Relaxed structures from a DFT study of a Si dangling bond (backed by two Si and one O) near the interface of SiO2 on Si0.75Ge0.25(001) strained to Si

They can include metastable forms and reference structures, such as a clean host or a free molecule. Learned potentials proposed many of the starting structures, and made any amorphous part.

A reaction's end (Ge20H7O69Si113, charge +1), relaxed in r2SCAN:
209
Lattice="10.8886 0 0 0 10.8886 0 0.5327 0.1803 30.2467" pbc="T T T"
O 2.828 8.204 0.148
O 8.331 2.718 0.235
Si 1.663 7.118 0.59
Si 3.95 9.319 0.631
Si 4.443 4.199 0.709
Si 1.241 1.239 0.829
Si 7.272 1.563 0.754
Si 9.436 3.794 0.833
Si 7.468 7.401 0.757
Si 9.166 9.126 0.759
Si 2.8 5.442 1.872
Si 5.592 8.211 1.946
Si 2.85 0.022 2.006
Si 5.691 2.754 2.046
Si 8.322 5.538 1.963
Si 0.106 8.204 1.974
Si 8.294 10.858 2.11
Si 10.887 2.62 2.22
Si 4.219 1.413 3.347
Si 1.502 4.064 3.334
Si 4.218 6.79 3.277
Si 6.998 4.162 3.394
Si 9.703 6.809 3.381
Si 1.466 9.547 3.366
Si 6.855 9.556 3.419
Si 9.591 1.274 3.559
Si 2.877 2.763 4.73
Si 2.872 8.173 4.673
Si 8.301 8.19 4.718
Si 8.293 2.764 4.798
Ge 0.139 5.415 4.769
Ge 5.537 5.448 4.755
Ge 5.516 10.915 4.804
Ge 0.124 10.822 4.861
Ge 1.536 6.834 6.143
Ge 1.52 1.397 6.167
Ge 6.925 1.416 6.199
Si 4.192 4.084 6.171
Si 9.658 4.063 6.188
Ge 6.949 6.844 6.154
Si 4.155 9.506 6.153
Si 9.608 9.476 6.205
Si 8.304 5.434 7.532
Si 5.545 8.196 7.536
Si 11.003 8.153 7.544
Si 2.844 10.875 7.546
Si 11.011 2.729 7.567
Si 5.543 2.762 7.568
Si 2.869 5.449 7.554
Si 8.292 10.888 7.559
Si 4.181 1.383 8.886
Si 9.638 1.372 8.928
Si 1.511 4.071 8.904
Si 6.949 4.088 8.911
Si 4.206 6.834 8.92
Si 9.651 6.792 8.894
Si 1.476 9.515 8.899
Si 6.914 9.537 8.905
Si 8.293 8.164 10.23
Si 2.877 2.74 10.282
Si 8.298 2.748 10.302
Ge 5.572 5.442 10.302
Ge 11.002 5.404 10.283
Si 2.849 8.201 10.285
Ge 5.523 10.911 10.281
Ge 10.994 10.862 10.307
Ge 1.53 1.372 11.692
Ge 6.889 1.417 11.712
Si 4.216 4.069 11.702
Si 9.654 4.063 11.715
Ge 1.513 6.793 11.682
Ge 6.976 6.833 11.708
Si 9.593 9.474 11.655
Si 4.163 9.568 11.693
Si 10.935 8.103 13.013
Si 5.554 8.237 13.007
Si 8.22 10.824 12.994
Si 11.036 2.719 13.06
Si 2.909 5.433 13.077
Si 8.333 5.431 13.106
Si 2.857 10.905 13.145
Si 5.534 2.783 13.17
Si 9.6 1.288 14.259
Si 1.417 9.429 14.321
Si 1.553 4.058 14.418
Si 4.266 6.886 14.38
Si 6.877 9.529 14.437
Si 6.974 4.134 14.512
Si 9.647 6.8 14.506
Si 4.183 1.42 14.569
Si 10.896 10.752 15.59
Si 8.371 2.652 15.711
Si 2.803 8.159 15.707
Ge 11.089 5.412 15.826
Ge 5.767 5.74 15.849
Si 8.275 8.223 15.808
Ge 5.577 10.918 15.913
Si 3.025 2.974 15.953
O 1.076 0.898 16.281
Si 10.076 3.618 16.988
Si 4.206 4.603 17.092
Si 1.814 6.576 17.13
Si 3.953 9.613 17.101
Si 9.42 9.76 17.105
Si 7.296 1.161 17.161
Si 0.809 2.004 17.438
O 2.317 2.622 17.452
Ge 6.942 7.181 17.498
O 3.027 5.607 17.658
O 8.367 10.905 17.658
H 3.023 10.537 17.808
O 5.016 3.98 18.36
H 9.651 3.982 18.352
O 1.106 7.22 18.445
O 9.992 8.971 18.427
O 6.798 2.008 18.464
Si 5.345 8.567 18.609
O 11.193 1.19 18.744
Si 6.321 3.411 19.114
O 7.551 4.476 19.146
O 9.593 6.42 19.194
Si 10.632 7.676 19.175
Si 8.011 6.03 19.375
O 5.942 9.861 19.452
O 4.774 7.532 19.761
Si 10.917 1.241 20.332
O 5.851 3.129 20.621
O 9.329 1.188 20.706
O 11.04 8.141 20.671
O 0.668 2.618 20.852
Si 5.64 10.422 20.946
O 4.648 0.804 21.004
O 7.739 6.333 20.963
O 0.702 10.79 20.965
O 3.256 2.985 21.229
Si 4.569 7.684 21.364
Si 4.712 2.357 21.458
O 1.589 4.984 21.59
Si 10.936 9.453 21.609
O 7.037 10.906 21.574
O 3.04 7.287 21.709
Si 8.593 0.268 21.83
Si 1.772 3.363 21.754
O 4.933 9.213 21.774
O 9.357 9.73 21.875
O 5.519 6.69 22.209
Si 7.015 6.121 22.399
Si 2.323 6.086 22.515
O 6.984 4.565 22.875
O 5.197 2.537 22.999
O 0.796 9.181 23.008
O 8.732 0.995 23.264
O 1.49 2.851 23.262
O 3.466 5.257 23.319
O 1.331 6.69 23.634
O 7.717 6.974 23.59
Si 6.197 3.509 23.825
H 1.963 3.255 23.995
Si 0.676 8.066 24.163
O 10.031 7.765 24.491
Si 8.087 1.223 24.713
O 7.19 2.571 24.692
Si 3.917 5.145 24.849
O 5.325 4.368 24.898
Si 8.595 7.227 24.918
O 7.194 10.81 25.146
O 2.742 4.246 25.535
O 4.048 6.593 25.543
O 1.392 8.594 25.497
O 9.318 1.449 25.742
O 8.742 5.821 25.735
O 7.962 8.361 25.9
O 5.446 8.842 25.947
Si 6.897 9.557 26.134
H 2.837 10.601 26.065
O 0.761 2.706 26.375
Si 4.545 7.676 26.636
Si 2.154 9.437 26.638
Si 2.031 3.588 26.815
Si 10.154 2.249 26.853
O 9.362 3.623 27.215
Si 8.998 5.206 27.204
O 3.26 8.416 27.29
O 3.14 2.622 27.524
O 6.946 10.172 27.647
O 5.364 4.15 27.65
O 1.087 9.964 27.743
O 5.399 6.836 27.752
O 1.666 4.76 27.855
O 10.221 6.032 27.906
O 5.404 1.448 27.975
O 10.359 1.214 28.091
Si 4.611 2.82 28.119
O 7.641 5.401 28.064
Si 6.063 5.477 28.312
Si 6.19 0.216 28.72
Si 0.6 5.539 28.788
Si 11.054 10.799 28.769
O 9.963 9.806 29.442
O 1.398 6.749 29.502
O 5.111 10.221 29.541
H 7.71 7.355 29.567
O 7.248 0.939 29.691
O 4.324 3.172 29.779
O 10.935 4.472 29.863
O 5.781 5.345 29.914
O 1.079 0.415 30.008
H 3.417 2.768 30.07
H 2.265 2.532 30.172

A reaction's end (Ge20H7O69Si113, charge +1), relaxed in r2SCAN:
209
Lattice="10.8886 0 0 0 10.8886 0 0.5327 0.1803 30.2467" pbc="T T T"
O 2.81 8.211 0.132
O 8.334 2.726 0.21
Si 1.65 7.125 0.592
Si 3.938 9.322 0.618
Si 7.244 1.596 0.734
Si 4.421 4.15 0.701
Si 7.452 7.383 0.742
Si 9.134 9.113 0.737
Si 1.251 1.243 0.761
Si 9.452 3.792 0.801
Si 2.801 5.441 1.854
Si 8.339 5.538 1.945
Si 5.583 8.211 1.928
Si 2.855 0.045 1.973
Si 0.094 8.225 1.96
Si 5.711 2.79 2.076
Si 8.274 10.865 2.065
Si 10.924 2.635 2.175
Si 4.227 1.424 3.331
Si 1.504 4.084 3.322
Si 4.208 6.795 3.258
Si 1.47 9.571 3.341
Si 7.028 4.176 3.402
Si 9.706 6.82 3.367
Si 6.849 9.564 3.395
Si 9.601 1.284 3.503
Si 2.879 2.773 4.712
Ge 5.543 5.465 4.739
Si 2.874 8.189 4.652
Si 8.298 8.201 4.699
Ge 5.514 0.032 4.788
Si 8.322 2.769 4.781
Ge 0.14 5.425 4.759
Ge 0.122 10.839 4.832
Ge 1.52 1.409 6.148
Ge 1.541 6.847 6.125
Ge 6.95 6.858 6.143
Si 4.157 9.513 6.14
Ge 6.937 1.422 6.172
Si 4.2 4.093 6.151
Si 9.67 4.071 6.182
Si 9.612 9.488 6.182
Si 5.553 2.768 7.546
Si 8.306 5.442 7.518
Si 2.876 5.459 7.536
Si 5.547 8.207 7.527
Si 11.006 8.165 7.525
Si 2.845 10.885 7.529
Si 8.298 10.896 7.542
Si 0.132 2.738 7.56
Si 4.189 1.391 8.867
Si 9.642 1.379 8.915
Si 1.521 4.081 8.892
Si 6.953 4.094 8.897
Si 4.209 6.84 8.909
Si 9.656 6.801 8.877
Si 1.479 9.524 8.885
Si 6.92 9.547 8.892
Si 8.299 8.171 10.216
Si 2.887 2.748 10.268
Si 8.302 2.754 10.29
Ge 5.575 5.447 10.29
Ge 11.007 5.413 10.269
Si 2.851 8.208 10.273
Ge 5.527 10.919 10.268
Ge 10.997 10.867 10.295
Si 9.598 9.479 11.645
Ge 1.538 1.378 11.676
Ge 6.893 1.424 11.702
Si 4.222 4.075 11.694
Si 9.66 4.07 11.702
Ge 1.515 6.801 11.674
Ge 6.981 6.839 11.694
Si 4.168 9.574 11.681
Si 11.044 2.723 13.046
Si 10.937 8.11 13.009
Si 5.56 8.241 12.995
Si 8.225 10.829 12.985
Si 2.913 5.438 13.067
Si 8.338 5.437 13.094
Si 2.861 10.91 13.133
Si 5.537 2.787 13.163
Si 9.611 1.291 14.247
Si 1.422 9.437 14.315
Si 1.559 4.06 14.408
Si 4.272 6.89 14.371
Si 6.88 9.533 14.429
Si 6.98 4.139 14.501
Si 9.647 6.804 14.501
Si 4.186 1.422 14.563
Si 10.898 10.754 15.588
Si 8.378 2.653 15.695
Si 2.811 8.164 15.698
Ge 11.091 5.413 15.815
Ge 5.77 5.74 15.843
Si 8.268 8.223 15.807
Si 3.028 2.977 15.948
Ge 5.579 10.918 15.91
O 1.07 0.893 16.303
Si 10.074 3.621 16.98
Si 7.303 1.166 17.147
Si 4.211 4.603 17.088
Si 1.819 6.577 17.113
Si 3.954 9.616 17.102
Si 9.418 9.759 17.098
Si 0.809 2.013 17.445
O 2.317 2.63 17.448
Ge 6.926 7.188 17.501
O 3.031 5.61 17.649
O 8.371 10.91 17.654
H 3.02 10.543 17.799
H 9.634 3.988 18.339
O 6.808 2.021 18.447
O 5.015 3.989 18.367
O 1.11 7.223 18.428
O 9.995 8.975 18.424
Si 5.322 8.562 18.631
O 11.21 1.223 18.773
Si 6.321 3.411 19.113
O 7.542 4.486 19.174
O 9.595 6.417 19.172
Si 10.635 7.672 19.157
Si 8.011 6.042 19.364
O 5.919 9.846 19.493
O 4.728 7.528 19.777
Si 10.913 1.225 20.353
O 5.853 3.091 20.615
O 9.321 1.151 20.708
O 11.049 8.119 20.657
O 0.644 2.589 20.936
O 7.751 6.383 20.951
Si 5.634 10.387 20.997
O 0.701 10.766 20.967
O 4.652 0.776 21.089
O 3.26 2.963 21.237
Si 4.552 7.644 21.386
Si 4.721 2.345 21.478
Si 10.941 9.423 21.603
O 7.038 10.865 21.619
O 1.58 4.936 21.675
Si 8.601 0.228 21.84
Si 1.784 3.316 21.801
O 3.036 7.232 21.773
O 4.932 9.167 21.817
O 9.362 9.691 21.875
O 5.509 6.625 22.198
Si 7.032 6.126 22.38
Si 2.314 6.043 22.593
O 7.06 4.559 22.826
O 5.202 2.59 23.017
O 0.803 9.144 23.002
O 8.775 0.956 23.273
O 1.57 2.774 23.316
O 3.436 5.204 23.418
O 7.691 6.99 23.589
O 1.317 6.665 23.699
Si 6.261 3.537 23.801
H 2.231 3.007 23.971
Si 0.656 8.057 24.178
O 10.006 7.772 24.495
Si 8.101 1.21 24.703
O 7.239 2.577 24.657
O 5.453 4.449 24.882
Si 3.994 5.115 24.911
Si 8.565 7.245 24.921
O 7.175 10.818 25.121
O 1.356 8.613 25.51
O 4.016 6.562 25.61
O 2.966 4.062 25.658
O 8.707 5.84 25.741
O 9.314 1.433 25.761
O 7.933 8.383 25.901
O 5.416 8.845 25.934
Si 6.863 9.578 26.123
H 2.806 10.62 26.061
O 0.76 2.703 26.386
Si 2.125 9.457 26.643
Si 4.522 7.693 26.658
Si 1.959 3.664 26.814
Si 10.133 2.253 26.868
O 9.369 3.647 27.197
Si 8.931 5.215 27.211
O 3.235 8.442 27.291
O 6.892 10.233 27.617
O 5.192 4.207 27.659
O 1.548 4.914 27.705
O 1.069 9.996 27.75
O 5.383 6.885 27.784
O 5.28 1.471 27.937
O 2.959 2.7 27.855
O 7.546 5.327 28.028
O 10.096 6.083 27.966
O 10.365 1.239 28.115
Si 4.622 2.871 28.334
Si 5.986 5.495 28.342
Si 6.124 0.264 28.697
H 2.483 2.448 28.738
Si 0.525 5.601 28.777
Si 11.006 10.784 28.787
O 9.897 9.778 29.4
O 1.356 6.774 29.5
O 5.082 10.232 29.518
O 7.168 1.036 29.645
H 7.702 7.331 29.551
O 10.951 4.446 29.801
O 4.444 3.116 29.904
O 5.746 5.379 29.94
H 2.258 2.427 29.987
O 0.986 0.349 30.073

A reaction's end (Ge20H7O69Si113, charge +1), relaxed in r2SCAN:
209
Lattice="10.8886 0 0 0 10.8886 0 0.5327 0.1803 30.2467" pbc="T T T"
O 2.807 8.197 0.142
O 8.328 2.705 0.226
Si 4.388 4.101 0.631
Si 1.654 7.096 0.589
Si 3.953 9.294 0.597
Si 7.247 1.562 0.744
Si 7.471 7.4 0.729
Si 9.423 3.788 0.811
Si 9.173 9.129 0.756
Si 1.175 1.152 0.971
Si 2.81 5.413 1.841
Si 8.325 5.543 1.945
Si 5.591 8.197 1.927
Si 2.907 0.014 2.006
Si 5.688 2.771 2.037
Si 0.107 8.201 1.97
Si 8.279 10.856 2.096
Si 10.859 2.65 2.255
Si 1.514 4.08 3.335
Si 4.208 6.776 3.251
Si 4.242 1.429 3.355
Si 7 4.164 3.38
Si 9.701 6.808 3.375
Si 6.847 9.548 3.406
Si 1.46 9.558 3.356
Si 9.569 1.261 3.565
Si 2.875 2.763 4.729
Ge 5.536 5.453 4.74
Si 2.882 8.176 4.654
Si 8.294 8.187 4.71
Si 8.288 2.773 4.796
Ge 0.134 5.416 4.768
Ge 5.518 10.908 4.802
Ge 0.123 10.826 4.861
Ge 1.536 6.842 6.13
Ge 6.944 6.842 6.148
Si 4.154 9.503 6.148
Ge 1.519 1.4 6.166
Ge 6.925 1.416 6.194
Si 4.196 4.088 6.162
Si 9.657 4.064 6.188
Si 9.604 9.473 6.198
Si 8.3 5.434 7.528
Si 2.87 5.454 7.544
Si 5.544 8.195 7.533
Si 11.002 8.154 7.538
Si 2.843 10.873 7.541
Si 11.011 2.731 7.567
Si 5.541 2.762 7.562
Si 8.294 10.889 7.553
Si 4.18 1.383 8.881
Si 9.637 1.372 8.926
Si 1.512 4.076 8.898
Si 6.947 4.087 8.908
Si 4.204 6.834 8.917
Si 9.65 6.792 8.889
Si 1.474 9.516 8.895
Si 6.913 9.539 8.9
Si 8.293 8.165 10.224
Si 2.877 2.743 10.276
Si 8.297 2.748 10.299
Ge 5.571 5.442 10.299
Ge 11.001 5.406 10.279
Si 2.848 8.202 10.281
Ge 5.522 10.912 10.276
Ge 10.993 10.862 10.304
Ge 1.53 1.375 11.687
Ge 6.888 1.419 11.709
Si 4.215 4.07 11.7
Si 9.654 4.065 11.711
Ge 1.511 6.794 11.68
Ge 6.975 6.835 11.703
Si 9.591 9.474 11.652
Si 4.162 9.569 11.689
Si 10.933 8.105 13.012
Si 5.554 8.238 13.003
Si 8.219 10.825 12.991
Si 11.036 2.72 13.056
Si 2.908 5.434 13.074
Si 8.332 5.433 13.102
Si 2.856 10.907 13.14
Si 5.534 2.784 13.167
Si 9.601 1.289 14.254
Si 1.416 9.432 14.318
Si 1.553 4.059 14.414
Si 4.267 6.887 14.377
Si 6.876 9.53 14.435
Si 6.974 4.137 14.509
Si 9.645 6.802 14.505
Si 4.182 1.421 14.566
Si 10.895 10.754 15.589
Si 8.371 2.653 15.706
Si 2.803 8.161 15.701
Ge 11.088 5.413 15.823
Ge 5.768 5.743 15.848
Si 8.272 8.224 15.808
Ge 5.575 10.919 15.912
Si 3.025 2.976 15.95
O 1.073 0.901 16.282
Si 10.073 3.619 16.987
Si 4.207 4.605 17.09
Si 1.813 6.578 17.124
Si 3.95 9.615 17.098
Si 9.418 9.762 17.103
Si 7.296 1.165 17.158
Si 0.809 2.007 17.44
O 2.317 2.625 17.448
Ge 6.937 7.186 17.501
O 3.026 5.61 17.652
O 8.366 10.908 17.654
H 3.016 10.54 17.798
H 9.642 3.985 18.347
O 5.016 3.984 18.357
O 1.106 7.225 18.438
O 9.992 8.974 18.424
O 6.801 2.017 18.458
Si 5.336 8.571 18.613
O 11.2 1.196 18.75
Si 6.32 3.415 19.116
O 7.546 4.484 19.153
O 9.594 6.422 19.186
Si 10.633 7.678 19.172
Si 8.012 6.037 19.377
O 5.928 9.866 19.455
O 4.76 7.536 19.76
Si 10.919 1.24 20.338
O 5.848 3.124 20.618
O 9.329 1.182 20.702
O 11.043 8.141 20.666
O 0.665 2.617 20.865
O 4.646 0.803 21.025
O 7.747 6.352 20.963
Si 5.635 10.42 20.955
O 0.703 10.788 20.967
O 3.254 2.987 21.23
Si 4.563 7.678 21.367
Si 4.71 2.361 21.466
O 1.583 4.98 21.614
Si 10.937 9.45 21.61
O 7.037 10.9 21.574
O 3.037 7.278 21.72
Si 8.594 0.262 21.828
Si 1.772 3.359 21.767
O 4.931 9.207 21.779
O 9.357 9.724 21.869
O 5.518 6.679 22.199
Si 7.019 6.126 22.397
Si 2.325 6.08 22.537
O 7.005 4.565 22.856
O 5.198 2.556 23.004
O 0.795 9.175 23.009
O 8.739 0.988 23.26
O 1.501 2.834 23.271
O 3.466 5.247 23.334
O 7.703 6.98 23.597
O 1.34 6.693 23.656
Si 6.212 3.523 23.82
H 1.992 3.218 24.003
Si 0.668 8.066 24.17
O 10.023 7.756 24.483
Si 8.083 1.221 24.705
O 7.205 2.58 24.677
O 5.364 4.404 24.889
Si 3.931 5.135 24.864
Si 8.584 7.236 24.924
O 7.178 10.815 25.126
O 2.786 4.199 25.546
O 1.361 8.612 25.51
O 4.027 6.589 25.551
O 9.309 1.437 25.743
O 8.726 5.837 25.752
O 7.962 8.382 25.899
O 5.441 8.834 25.937
H 2.845 10.606 26.025
Si 6.884 9.568 26.125
O 0.746 2.716 26.344
Si 4.537 7.674 26.636
Si 2.161 9.456 26.624
Si 10.146 2.262 26.834
Si 2.022 3.582 26.817
O 9.349 3.627 27.204
Si 8.947 5.201 27.217
O 3.256 8.431 27.282
O 3.061 2.617 27.605
O 6.926 10.199 27.631
O 5.247 4.154 27.653
O 1.121 10.008 27.747
O 1.607 4.801 27.79
O 5.38 6.84 27.758
O 5.348 1.455 27.967
O 10.142 6.03 27.972
O 10.364 1.241 28.087
O 7.574 5.352 28.05
Si 4.536 2.819 28.233
Si 5.993 5.449 28.313
Si 6.151 0.24 28.696
Si 0.568 5.536 28.779
Si 11.074 10.837 28.754
O 1.364 6.737 29.512
H 7.718 7.346 29.54
O 10.012 9.842 29.459
O 5.098 10.202 29.515
O 7.213 0.942 29.687
O 4.341 3.102 29.839
O 10.967 4.421 29.853
O 5.738 5.347 29.922
O 1.121 0.507 29.978
H 2.56 2.719 30.045
H 1.804 2.886 30.106

A reaction's end (Ge20H7O69Si113, charge +1), relaxed in r2SCAN:
209
Lattice="10.8886 0 0 0 10.8886 0 0.5327 0.1803 30.2467" pbc="T T T"
O 8.346 2.704 0.243
O 2.815 8.198 0.15
Si 4.375 4.106 0.64
Si 1.672 7.108 0.63
Si 3.94 9.323 0.618
Si 1.249 1.292 0.746
Si 7.236 1.556 0.742
Si 7.442 7.399 0.718
Si 9.146 9.113 0.73
Si 9.404 3.735 0.952
Si 2.812 5.412 1.868
Si 8.332 5.571 1.942
Si 5.577 8.203 1.937
Si 2.848 0.065 1.958
Si 5.684 2.773 2.036
Si 0.096 8.221 1.962
Si 8.276 10.845 2.082
Si 10.92 2.578 2.269
Si 4.229 1.414 3.33
Si 1.504 4.078 3.348
Si 4.212 6.777 3.265
Si 1.477 9.574 3.332
Si 7.019 4.148 3.372
Si 9.717 6.819 3.379
Si 6.848 9.545 3.406
Si 9.572 1.241 3.559
Si 2.876 8.182 4.647
Si 2.885 2.758 4.722
Ge 5.553 5.448 4.736
Si 8.297 8.188 4.71
Si 8.301 2.758 4.793
Ge 0.137 5.417 4.775
Ge 5.512 10.91 4.791
Ge 0.131 10.811 4.855
Ge 1.542 6.846 6.131
Ge 6.951 6.841 6.149
Si 4.155 9.503 6.143
Ge 1.522 1.398 6.158
Ge 6.923 1.412 6.187
Si 4.205 4.082 6.156
Si 9.66 4.06 6.188
Si 9.612 9.47 6.199
Si 8.305 5.431 7.53
Si 2.879 5.453 7.537
Si 5.546 8.195 7.529
Si 11.007 8.152 7.541
Si 2.846 10.874 7.537
Si 8.297 10.888 7.548
Si 11.018 2.728 7.563
Si 5.546 2.759 7.561
Si 4.184 1.381 8.879
Si 9.642 1.371 8.922
Si 1.521 4.075 8.893
Si 6.951 4.085 8.908
Si 4.21 6.833 8.914
Si 9.656 6.789 8.89
Si 1.48 9.516 8.895
Si 6.919 9.537 8.896
Si 8.298 8.164 10.223
Si 2.883 2.742 10.275
Si 8.303 2.747 10.298
Ge 5.575 5.441 10.298
Ge 11.011 5.403 10.277
Si 2.854 8.201 10.28
Ge 5.528 10.911 10.274
Ge 10.998 10.862 10.303
Ge 1.536 1.375 11.686
Ge 6.893 1.417 11.708
Si 4.221 4.069 11.7
Si 9.661 4.064 11.71
Ge 1.518 6.793 11.68
Ge 6.981 6.835 11.703
Si 9.597 9.474 11.651
Si 4.169 9.568 11.689
Si 10.94 8.105 13.011
Si 5.56 8.238 13.004
Si 8.224 10.824 12.991
Si 11.043 2.72 13.056
Si 2.916 5.434 13.075
Si 8.34 5.434 13.101
Si 2.863 10.907 13.14
Si 5.539 2.783 13.168
Si 9.607 1.289 14.253
Si 1.424 9.431 14.319
Si 1.56 4.059 14.416
Si 4.274 6.887 14.379
Si 6.882 9.53 14.438
Si 6.98 4.137 14.508
Si 9.652 6.803 14.504
Si 4.188 1.42 14.569
Si 10.901 10.754 15.587
Si 8.377 2.653 15.703
Si 2.811 8.161 15.705
Ge 11.095 5.415 15.822
Si 8.279 8.223 15.81
Ge 5.777 5.743 15.851
Ge 5.581 10.918 15.917
Si 3.032 2.977 15.954
O 1.078 0.903 16.281
Si 10.077 3.622 16.984
Si 4.215 4.606 17.093
Si 1.82 6.578 17.127
Si 3.958 9.611 17.107
Si 9.425 9.763 17.103
Si 7.303 1.167 17.158
Si 0.811 2.009 17.437
O 2.319 2.627 17.451
Ge 6.948 7.185 17.508
O 3.034 5.61 17.656
O 8.373 10.91 17.656
H 3.025 10.537 17.808
H 9.643 3.989 18.344
O 5.026 3.988 18.362
O 1.113 7.223 18.442
O 9.999 8.975 18.425
O 6.813 2.021 18.46
Si 5.35 8.569 18.622
O 11.197 1.197 18.746
Si 6.329 3.417 19.12
O 7.555 4.487 19.171
O 9.602 6.426 19.203
Si 10.642 7.682 19.175
Si 8.02 6.039 19.393
O 5.939 9.868 19.462
O 4.789 7.534 19.778
Si 10.918 1.253 20.332
O 5.854 3.118 20.621
O 9.33 1.199 20.705
O 11.056 8.154 20.667
O 0.664 2.636 20.847
O 4.64 0.803 21.021
O 7.759 6.351 20.984
Si 5.641 10.428 20.957
O 0.704 10.805 20.971
O 3.256 2.996 21.216
Si 4.585 7.684 21.383
Si 4.707 2.361 21.46
O 1.59 4.996 21.601
Si 10.938 9.464 21.606
O 7.037 10.924 21.578
Si 1.774 3.373 21.749
O 3.056 7.289 21.729
Si 8.597 0.275 21.827
O 4.949 9.214 21.791
O 9.356 9.733 21.859
O 5.537 6.692 22.23
Si 7.032 6.116 22.417
Si 2.329 6.091 22.532
O 7.003 4.549 22.856
O 5.183 2.554 23.003
O 0.789 9.191 23.011
O 8.749 0.989 23.266
O 1.5 2.847 23.253
O 3.465 5.252 23.332
O 1.335 6.705 23.646
O 7.726 6.933 23.639
Si 6.204 3.512 23.817
H 2.008 3.221 23.979
Si 0.673 8.08 24.168
O 10.029 7.777 24.505
Si 8.073 1.207 24.704
O 7.193 2.564 24.678
O 5.363 4.402 24.887
Si 3.93 5.129 24.859
Si 8.603 7.232 24.959
O 7.172 10.792 25.105
O 2.781 4.177 25.522
O 1.379 8.619 25.504
O 4.008 6.576 25.563
O 9.283 1.418 25.764
O 8.802 5.854 25.819
O 7.953 8.372 25.921
O 5.431 8.824 25.926
Si 6.87 9.562 26.123
H 2.833 10.623 26.069
O 0.727 2.7 26.326
Si 4.527 7.671 26.636
Si 2.153 9.457 26.642
Si 10.14 2.229 26.846
Si 2.011 3.556 26.781
O 9.361 3.603 27.241
Si 8.923 5.163 27.266
O 3.249 8.426 27.288
O 3.024 2.618 27.617
O 6.901 10.218 27.615
O 5.18 4.165 27.655
O 1.572 4.806 27.732
O 5.377 6.845 27.755
O 1.097 9.972 27.764
O 5.309 1.462 27.978
O 7.527 5.3 28.042
O 10.382 1.224 28.103
O 10.072 5.962 28.149
Si 4.493 2.823 28.265
Si 5.95 5.442 28.32
Si 6.135 0.254 28.694
Si 0.608 5.563 28.751
Si 11.04 10.787 28.782
O 9.93 9.777 29.403
O 1.385 6.706 29.54
H 7.688 7.325 29.534
O 5.111 10.201 29.527
O 7.216 0.972 29.658
O 4.34 3.119 29.856
H 0.963 3.615 29.913
O 11.122 4.292 29.868
O 5.713 5.364 29.928
H 2.165 2.54 30.01
O 0.994 0.37 30.081
